Relaxed point defects in MnGeN2 (Pna21)

Each is one defect in a periodic cell, named by the atoms that it adds and removes. Nearby atoms may have rearranged, and its site needn't be the most stable one. Unless it was free, the lattice is the bulk crystal's, which may come from another functional.

One interstitial N atom (Ge16Mn16N33, net moment 1 μB), relaxed in r2SCAN with the lattice free:
65
Lattice="-5.527 -6.6417 -5.242 -5.4831 6.6094 -5.2479 5.485 -6.6046 -5.2441" pbc="T T T"
N -5.133 -5.813 -13.619
Mn -3.205 -9.144 -13.111
Ge -3.363 -5.971 -13.086
Ge -5.927 -4.189 -13.108
N -3.128 -5.939 -11.248
N -5.847 -4.024 -11.241
N -3.318 -8.962 -11.038
N -3.319 -2.359 -11.013
N -8.812 -2.346 -11.002
N -6.059 -0.976 -10.997
N -0.568 -0.967 -11.027
Ge -2.354 -7.452 -10.48
Mn -5.107 -5.817 -10.459
Mn -2.294 -4.146 -10.525
Ge -5.104 -2.503 -10.471
Ge -7.846 -0.838 -10.475
Ge -2.355 -0.838 -10.491
N 0.189 -9.225 -8.628
N -2.379 -7.263 -8.623
N -5.17 -2.62 -8.608
N 0.352 -2.615 -8.607
N -7.908 -0.748 -8.612
N -2.444 -0.732 -8.631
N -8.44 2.263 -8.596
N -4.932 -5.65 -8.378
N 0.559 -5.632 -8.379
N -2.186 -4.256 -8.413
N -4.892 0.979 -8.398
N -2.182 2.321 -8.385
Ge -3.145 -5.762 -7.858
Ge -0.411 -4.126 -7.85
Mn -5.928 -0.8 -7.866
Ge -3.117 0.802 -7.851
Mn -3.031 -9.069 -7.833
Mn 2.138 -8.97 -7.849
Mn -0.44 -7.422 -7.843
Ge 2.348 -5.754 -7.849
Ge -5.907 -4.145 -7.85
Mn -3.205 -2.492 -7.839
Mn -0.545 -0.92 -7.806
Ge -5.632 2.585 -7.842
N -3.071 -5.891 -5.984
N 2.392 -5.907 -5.984
N -5.862 -4.022 -5.991
N -0.366 -3.983 -5.973
N -3.076 0.669 -5.989
N -5.782 2.618 -5.993
N -6.059 -0.974 -5.785
N -3.317 -2.382 -5.748
N -0.566 -0.98 -5.718
Mn -2.295 2.477 -5.251
Mn -5.1 -5.818 -5.246
Mn 0.418 -5.792 -5.239
Mn 3.186 -4.115 -5.227
Ge -5.114 -2.503 -5.233
Ge 0.441 -2.464 -5.204
Ge -2.36 -0.863 -5.204
Mn -5.047 0.801 -5.233
Ge -5.07 4.152 -5.22
Mn -2.241 -4.21 -5.143
N -1.776 -3.63 -3.355
N -2.402 -0.657 -3.357
N 0.595 -2.514 -3.345
N -2.159 2.346 -3.156
Mn -0.415 -0.809 -2.631
